Relaxed structures: P42/mnm V8N(110) on P63/mmc K3Bi(10-11)

2 cells of V8N(110) on 1 of K3Bi(10-11), with [001] along [1-210]; the film is strained by +3.7% and −1.5% in the plane and −0.9% along its normal. The learned potential PET-MAD placed the film on the substrate, for up to three pairs of terminations. DFT then relaxed up to 6 Å on each side of the interface, with the rest of the substrate held and the rest of the film rigid, and the same atoms of each slab alone.

The interface (10 Bi, 30 K, 8 N and 64 V atoms), relaxed in r2SCAN+rVV10:
112
Lattice="6.1286 0 0 -3.0643 12.0844 0 0 0 50.4" pbc="T T F"
K -0.019 7.462 7.519
K 3.06 11.016 7.692
K 3.062 2.594 7.843
Bi -0.001 4.335 8.969
Bi -0.004 10.852 9.471
K 3.061 5.347 10.315
K 0 1.276 10.554
K 0.001 7.584 11.304
K 3.061 9.953 11.864
K 3.064 0.322 12.778
K 0 4.345 12.781
Bi 3.064 6.753 13.573
Bi 0 1.099 14.368
K 3.064 3.506 15.16
K 0 7.53 15.162
K 3.064 9.937 15.955
K 3.064 0.245 16.754
K 0 2.653 17.547
K 3.064 6.676 17.549
Bi 0 9.084 18.341
Bi 3.064 3.43 19.136
K 0 5.837 19.928
K 3.064 9.861 19.931
K 3.064 0.184 20.723
K 0 2.576 21.522
K 3.064 4.984 22.315
K 0 9.007 22.317
Bi 3.064 11.415 23.109
Bi 0 5.761 23.904
K 3.064 0.107 24.699
K 3.064 8.168 24.696
K -0.004 2.517 25.538
K 3.036 4.785 25.931
K 3.054 11.374 27.037
Bi 3.085 1.72 27.672
K -0.062 7.054 27.773
Bi 2.966 8.356 29.079
K -0.009 10.77 29.549
K 0.055 1.986 29.697
K 3.164 4.659 29.676
V -1.723 7.771 31.413
V 1.446 7.76 31.408
N 1.362 1.706 32.356
N 4.444 1.708 32.356
V -0.142 5.785 32.526
N -0.139 7.718 32.538
V 2.921 9.712 32.507
V 2.914 5.796 32.631
N 2.922 7.762 32.643
V -0.145 9.672 32.61
V 5.964 0.449 32.733
V 2.905 0.455 32.697
V 2.902 2.946 32.709
V -0.163 2.967 32.75
V -1.665 7.742 33.955
V 1.375 7.743 33.954
V -1.695 10.793 34.138
V 1.394 10.793 34.137
V 1.377 4.7 34.156
V 4.449 4.7 34.151
V 1.385 1.703 34.42
V 4.433 1.702 34.422
V -0.152 9.317 35.536
V -0.153 6.176 35.556
V 2.912 6.175 35.554
V 2.913 9.321 35.553
V 2.908 0.149 35.659
V 5.973 0.144 35.653
V -0.155 3.265 35.654
V 2.911 3.258 35.664
V -1.689 7.749 36.731
V 1.378 7.75 36.731
V 1.379 4.79 37.056
V 4.444 4.79 37.056
V -1.686 10.707 37.056
V 1.378 10.707 37.056
V 1.379 1.707 37.281
V 4.443 1.707 37.281
N -0.153 1.706 38.612
N 2.911 1.706 38.612
V -0.153 3.616 38.596
V 2.912 3.616 38.596
V -0.156 6.41 38.636
V 2.908 6.41 38.636
N -1.689 7.749 38.647
N 1.376 7.749 38.647
V -0.154 9.089 38.637
V 2.91 9.089 38.637
V -0.153 11.882 38.596
V 2.911 11.882 38.596
V 1.378 1.707 39.976
V 4.443 1.707 39.976
V 1.381 4.802 40.168
V 4.445 4.802 40.168
V -1.685 10.694 40.169
V 1.38 10.694 40.169
V -1.687 7.748 40.576
V 1.377 7.748 40.576
V 2.914 0.195 41.529
V 5.978 0.195 41.529
V -0.151 3.212 41.53
V 2.913 3.212 41.53
V -0.153 6.12 41.698
V 2.911 6.12 41.698
V -0.152 9.374 41.704
V 2.912 9.374 41.704
V 1.379 1.701 42.822
V 4.443 1.701 42.822
V 1.378 4.532 42.894
V 4.443 4.532 42.894
V -1.683 10.957 42.895
V 1.381 10.957 42.895

The slab of P63/mmc K3Bi(10-11) alone (10 Bi and 30 K atoms), relaxed in r2SCAN+rVV10:
40
Lattice="6.1286 0 0 -3.0643 12.0844 0 0 0 35.84" pbc="T T F"
K -0.019 7.462 6.714
K 3.06 11.016 6.887
K 3.062 2.594 7.038
Bi -0.001 4.335 8.164
Bi -0.004 10.852 8.665
K 3.061 5.347 9.51
K 0 1.276 9.749
K 0.001 7.584 10.499
K 3.061 9.953 11.058
K 3.064 0.322 11.973
K 0 4.345 11.975
Bi 3.064 6.753 12.768
Bi 0 1.099 13.562
K 3.064 3.506 14.355
K 0 7.53 14.357
K 3.064 9.937 15.149
K 3.064 0.245 15.949
K 0 2.653 16.741
K 3.064 6.676 16.744
Bi 0 9.084 17.536
Bi 3.064 3.43 18.331
K 0 5.837 19.123
K 3.064 9.861 19.125
K 3.064 0.184 19.918
K 0 2.576 20.717
K 3.064 4.984 21.509
K 0 9.007 21.512
Bi 3.064 11.415 22.304
Bi 0 5.761 23.099
K 3.064 0.107 23.893
K 3.064 8.168 23.891
K 0.004 2.559 24.807
K 3.064 4.925 25.348
K 3.061 11.224 26.098
K 0.005 7.172 26.352
Bi 3.07 1.661 27.211
Bi 3.069 8.178 27.702
K -0.005 9.928 28.81
K 0.008 1.436 28.983
K 3.083 5.032 29.126

The strained slab of P42/mnm V8N(110) alone (8 N and 64 V atoms), relaxed in r2SCAN+rVV10:
72
Lattice="6.1286 0 0 -3.0643 12.0844 0 0 0 25.6" pbc="T T F"
V -1.695 7.754 7.089
V 1.37 7.754 7.089
N 1.37 1.713 7.954
N 4.434 1.713 7.954
V -0.163 5.801 8.193
V 2.902 5.801 8.193
N -0.163 7.755 8.236
N 2.902 7.755 8.236
V -0.163 9.71 8.192
V 2.902 9.71 8.192
V 2.904 0.465 8.293
V 5.968 0.465 8.293
V -0.163 2.961 8.293
V 2.901 2.961 8.293
V -1.695 7.756 9.602
V 1.37 7.756 9.602
V 1.37 4.698 9.743
V 4.434 4.698 9.743
V -1.694 10.812 9.743
V 1.37 10.812 9.743
V 1.371 1.713 10.008
V 4.435 1.713 10.008
V -0.161 3.269 11.25
V 2.904 3.269 11.25
V -0.163 6.178 11.175
V 2.902 6.178 11.175
V -0.162 9.333 11.175
V 2.902 9.333 11.175
V 2.902 0.157 11.25
V 5.967 0.157 11.25
V -1.695 7.756 12.344
V 1.369 7.756 12.344
V 1.371 4.797 12.662
V 4.436 4.797 12.662
V -1.694 10.714 12.662
V 1.37 10.714 12.662
V 1.371 1.714 12.887
V 4.435 1.714 12.887
N -0.161 1.714 14.217
N 2.903 1.714 14.217
V -0.16 3.623 14.201
V 2.904 3.623 14.201
V -0.164 6.417 14.242
V 2.9 6.417 14.242
V -0.162 9.097 14.242
V 2.902 9.097 14.242
V -0.161 11.889 14.201
V 2.903 11.889 14.201
N -1.697 7.756 14.252
N 1.368 7.756 14.252
V 1.371 1.714 15.582
V 4.435 1.714 15.582
V 1.373 4.81 15.773
V 4.437 4.81 15.773
V -1.692 10.702 15.775
V 1.372 10.702 15.775
V -1.695 7.755 16.181
V 1.37 7.755 16.181
V 2.906 0.203 17.134
V 5.97 0.203 17.134
V -0.159 3.219 17.135
V 2.905 3.219 17.135
V -0.161 6.127 17.303
V 2.903 6.127 17.303
V -0.16 9.382 17.309
V 2.904 9.382 17.309
V 1.371 1.709 18.428
V 4.435 1.709 18.428
V 1.371 4.54 18.499
V 4.435 4.54 18.499
V -1.691 10.964 18.501
V 1.373 10.964 18.501

The interface (10 Bi, 30 K, 8 N and 64 V atoms), relaxed in r2SCAN+rVV10:
112
Lattice="6.1286 0 0 -3.0643 12.0844 0 0 0 48" pbc="T T F"
K -0.019 7.462 6.707
K 3.06 11.016 6.88
K 3.062 2.594 7.031
Bi -0.001 4.335 8.157
Bi -0.004 10.852 8.658
K 3.061 5.347 9.503
K 0 1.276 9.742
K 0.001 7.584 10.492
K 3.061 9.953 11.051
K 3.064 0.322 11.966
K 0 4.345 11.968
Bi 3.064 6.753 12.761
Bi 0 1.099 13.555
K 3.064 3.506 14.348
K 0 7.53 14.35
K 3.064 9.937 15.142
K 3.064 0.245 15.942
K 0 2.653 16.734
K 3.064 6.676 16.737
Bi 0 9.084 17.529
Bi 3.064 3.43 18.324
K 0 5.837 19.116
K 3.064 9.861 19.118
K 3.064 0.184 19.911
K 0 2.576 20.71
K 3.064 4.984 21.502
K 0 9.007 21.505
Bi 3.064 11.415 22.297
Bi 0 5.761 23.092
K 3.064 0.107 23.886
K 3.064 8.168 23.884
K 0.002 2.345 24.498
K 3.065 4.728 25.08
K 0.001 6.742 26.543
K 3.062 11.568 26.639
Bi 3.061 1.343 27.17
K 0 9.951 27.232
Bi 3.066 8.153 27.641
K -0.009 3.23 28.252
K 3.053 4.366 28.58
V 4.518 0.526 29.849
V 1.596 0.523 29.851
V -1.53 7.053 29.942
V 1.535 7.06 29.941
V -1.758 9.746 29.979
V 1.752 9.758 29.98
V 3.06 2.076 31.131
V 0 5.444 31.124
V -0.005 2.035 31.178
V -0.004 11.31 31.232
V 3.063 5.486 31.309
V -0.003 8.34 31.286
V 3.061 11.319 31.305
V 3.062 8.3 31.397
V 1.509 3.767 32.256
V 4.614 3.767 32.257
V 1.532 0.799 32.639
V 4.589 0.8 32.641
V -1.518 6.732 32.688
V 1.513 6.733 32.686
V -1.53 9.838 32.861
V 1.522 9.839 32.861
V -0.003 2.417 34.196
V 3.062 2.428 34.192
N 1.529 3.761 34.192
N 4.594 3.761 34.193
V -0.003 5.103 34.2
V 3.061 5.107 34.207
V -0.004 7.917 34.233
N -0.003 9.824 34.23
N 3.061 9.818 34.227
V -0.003 11.727 34.225
V 3.061 11.721 34.242
V 3.06 7.916 34.263
V -1.536 9.813 35.567
V 1.529 9.813 35.567
V 1.53 0.814 35.792
V 4.594 0.814 35.792
V -1.536 6.727 35.789
V 1.528 6.727 35.789
V 1.529 3.77 36.132
V 4.593 3.77 36.132
V -0.003 8.259 37.168
V 3.061 8.259 37.168
V -0.002 11.362 37.171
V 3.062 11.362 37.171
V -0.002 2.202 37.303
V 3.062 2.202 37.303
V -0.002 5.337 37.301
V 3.062 5.337 37.301
V -1.535 9.809 38.403
V 1.53 9.809 38.403
V 1.528 0.703 38.704
V 4.592 0.703 38.704
V -1.536 6.833 38.704
V 1.529 6.833 38.704
V 1.529 3.772 38.873
V 4.594 3.772 38.873
V -0.009 8.531 40.117
V 3.055 8.531 40.117
V -0.009 11.089 40.115
V 3.056 11.089 40.115
N -0.003 3.768 40.208
N 3.061 3.768 40.208
V -0.002 1.812 40.283
V 3.062 1.812 40.283
V -0.003 5.725 40.284
V 3.061 5.725 40.284
N -1.544 9.811 40.441
N 1.52 9.811 40.441
V 1.53 3.763 41.361
V 4.595 3.763 41.361

The strained slab of P42/mnm V8N(110) alone (8 N and 64 V atoms), relaxed in r2SCAN+rVV10:
72
Lattice="6.1286 0 0 -3.0643 12.0844 0 0 0 25.6" pbc="T T F"
V 1.53 0.588 7.088
V 4.594 0.588 7.088
V -1.536 6.943 7.087
V 1.528 6.943 7.086
V -1.535 9.806 7.272
V 1.53 9.806 7.272
V -0.002 2.167 8.232
V 3.062 2.167 8.232
V -0.004 5.365 8.231
V 3.06 5.365 8.231
V -0.004 8.256 8.457
V 3.061 8.256 8.457
V -0.002 11.361 8.457
V 3.062 11.361 8.457
V 1.529 3.766 9.435
V 4.594 3.766 9.435
V 1.53 0.825 9.808
V 4.595 0.825 9.808
V -1.536 6.708 9.807
V 1.528 6.708 9.807
V -1.535 9.809 10.014
V 1.529 9.809 10.014
V -0.003 2.414 11.332
V 3.062 2.414 11.332
V -0.003 5.119 11.332
V 3.062 5.119 11.332
N 1.529 3.767 11.363
N 4.594 3.767 11.363
V -0.004 7.9 11.391
V 3.061 7.9 11.391
N -0.003 9.809 11.367
N 3.061 9.809 11.367
V -0.002 11.718 11.392
V 3.062 11.718 11.392
V -1.535 9.809 12.713
V 1.529 9.809 12.713
V 1.53 0.81 12.938
V 4.595 0.81 12.938
V -1.536 6.723 12.936
V 1.529 6.723 12.936
V 1.53 3.766 13.278
V 4.594 3.766 13.278
V -0.003 8.255 14.314
V 3.062 8.255 14.314
V -0.002 11.358 14.317
V 3.062 11.358 14.317
V -0.002 2.199 14.449
V 3.062 2.199 14.449
V -0.002 5.334 14.448
V 3.062 5.334 14.448
V -1.534 9.806 15.55
V 1.53 9.806 15.55
V 1.528 0.699 15.85
V 4.592 0.699 15.85
V -1.535 6.829 15.851
V 1.529 6.829 15.851
V 1.53 3.768 16.019
V 4.594 3.768 16.019
V -0.009 8.527 17.263
V 3.055 8.527 17.263
V -0.008 11.086 17.262
V 3.056 11.086 17.262
V -0.002 1.808 17.43
V 3.062 1.808 17.43
N -0.003 3.764 17.354
N 3.062 3.764 17.354
V -0.003 5.721 17.43
V 3.062 5.721 17.43
N -1.544 9.807 17.587
N 1.521 9.807 17.587
V 1.531 3.76 18.507
V 4.595 3.76 18.507

The interface (10 Bi, 30 K, 8 N and 64 V atoms), relaxed in r2SCAN+rVV10:
112
Lattice="6.1286 0 0 -3.0643 12.0844 0 0 0 50.4" pbc="T T F"
K 3.087 5.609 7.221
K 3.055 1.877 8.052
K 3.063 10.299 8.142
Bi 0.009 4.347 8.87
Bi -0.006 10.945 9.848
K -0.005 1.189 10.66
K 3.068 4.84 10.816
K 0.002 7.53 10.92
K 3.06 9.939 12.178
K 3.064 0.322 12.997
K 0 4.345 12.999
Bi 3.064 6.753 13.791
Bi 0 1.099 14.586
K 3.064 3.506 15.378
K 0 7.53 15.381
K 3.064 9.937 16.173
K 3.064 0.245 16.973
K 0 2.653 17.765
K 3.064 6.676 17.767
Bi 0 9.084 18.56
Bi 3.064 3.43 19.354
K 0 5.837 20.147
K 3.064 9.861 20.149
K 3.064 0.184 20.941
K 0 2.576 21.741
K 3.064 4.984 22.533
K 0 9.007 22.535
Bi 3.064 11.415 23.328
Bi 0 5.761 24.122
K 3.064 0.107 24.917
K 3.064 8.168 24.915
K 0.005 2.532 25.774
K 3.037 4.802 26.171
K 3.056 11.384 27.264
Bi 3.113 1.743 27.904
K -0.067 7.102 28.032
Bi 2.953 8.391 29.343
K 0.003 10.831 29.817
K 3.224 4.69 29.949
K 0.105 1.989 29.956
V -1.745 7.865 31.691
V 1.423 7.851 31.684
N 1.341 1.804 32.633
N 4.421 1.806 32.631
V -0.166 5.883 32.808
N -0.162 7.815 32.816
V 2.896 9.811 32.788
V 2.888 5.895 32.905
N 2.898 7.86 32.919
V -0.171 9.768 32.89
V 5.945 0.546 33.009
V 2.884 0.556 32.973
V 2.88 3.047 32.992
V -0.189 3.062 33.024
V -1.692 7.841 34.234
V 1.352 7.841 34.233
V 1.352 4.799 34.434
V 4.421 4.798 34.429
V -1.721 10.892 34.418
V 1.369 10.893 34.415
V 1.357 1.801 34.697
V 4.406 1.801 34.699
V -0.178 6.276 35.834
V 2.886 6.274 35.833
V -0.177 9.417 35.815
V 2.887 9.421 35.832
V 2.882 0.25 35.937
V 5.948 0.244 35.931
V -0.181 3.364 35.933
V 2.883 3.358 35.942
V -1.714 7.849 37.01
V 1.353 7.849 37.01
V 1.353 4.889 37.335
V 4.417 4.889 37.335
V -1.713 10.806 37.335
V 1.351 10.806 37.335
V 1.352 1.807 37.56
V 4.417 1.807 37.56
N -0.18 1.806 38.891
N 2.885 1.806 38.891
V -0.179 3.715 38.874
V 2.885 3.715 38.874
V -0.183 6.509 38.915
V 2.882 6.509 38.915
N -1.715 7.849 38.925
N 1.349 7.849 38.925
V -0.181 9.189 38.916
V 2.883 9.189 38.916
V -0.18 11.982 38.875
V 2.885 11.982 38.875
V 1.352 1.806 40.255
V 4.416 1.806 40.255
V 1.354 4.902 40.447
V 4.419 4.902 40.447
V -1.711 10.794 40.448
V 1.353 10.794 40.448
V -1.713 7.848 40.855
V 1.351 7.848 40.855
V 2.887 0.295 41.807
V 5.952 0.295 41.807
V -0.178 3.312 41.808
V 2.886 3.312 41.808
V -0.18 6.219 41.977
V 2.884 6.219 41.977
V -0.179 9.474 41.982
V 2.886 9.474 41.982
V 1.352 1.801 43.101
V 4.417 1.801 43.101
V 1.352 4.632 43.172
V 4.416 4.632 43.172
V -1.71 11.056 43.174
V 1.355 11.056 43.174

The slab of P63/mmc K3Bi(10-11) alone (10 Bi and 30 K atoms), relaxed in r2SCAN+rVV10:
40
Lattice="6.1286 0 0 -3.0643 12.0844 0 0 0 36" pbc="T T F"
K 3.087 5.609 6.515
K 3.055 1.877 7.346
K 3.063 10.299 7.437
Bi 0.009 4.347 8.165
Bi -0.006 10.945 9.143
K -0.005 1.189 9.955
K 3.068 4.84 10.11
K 0.002 7.53 10.215
K 3.06 9.939 11.472
K 3.064 0.322 12.291
K 0 4.345 12.294
Bi 3.064 6.753 13.086
Bi 0 1.099 13.881
K 3.064 3.506 14.673
K 0 7.53 14.675
K 3.064 9.937 15.468
K 3.064 0.245 16.267
K 0 2.653 17.059
K 3.064 6.676 17.062
Bi 0 9.084 17.854
Bi 3.064 3.43 18.649
K 0 5.837 19.441
K 3.064 9.861 19.444
K 3.064 0.184 20.236
K 0 2.576 21.035
K 3.064 4.984 21.828
K 0 9.007 21.83
Bi 3.064 11.415 22.622
Bi 0 5.761 23.417
K 3.064 0.107 24.212
K 3.064 8.168 24.209
K 0.016 2.564 25.142
K 3.06 4.937 25.671
K 3.031 11.237 26.426
K 0.004 7.186 26.678
Bi 3.082 1.674 27.534
Bi 3.069 8.192 28.028
K -0.002 9.945 29.129
K 0.023 1.473 29.307
K 3.091 5.075 29.484
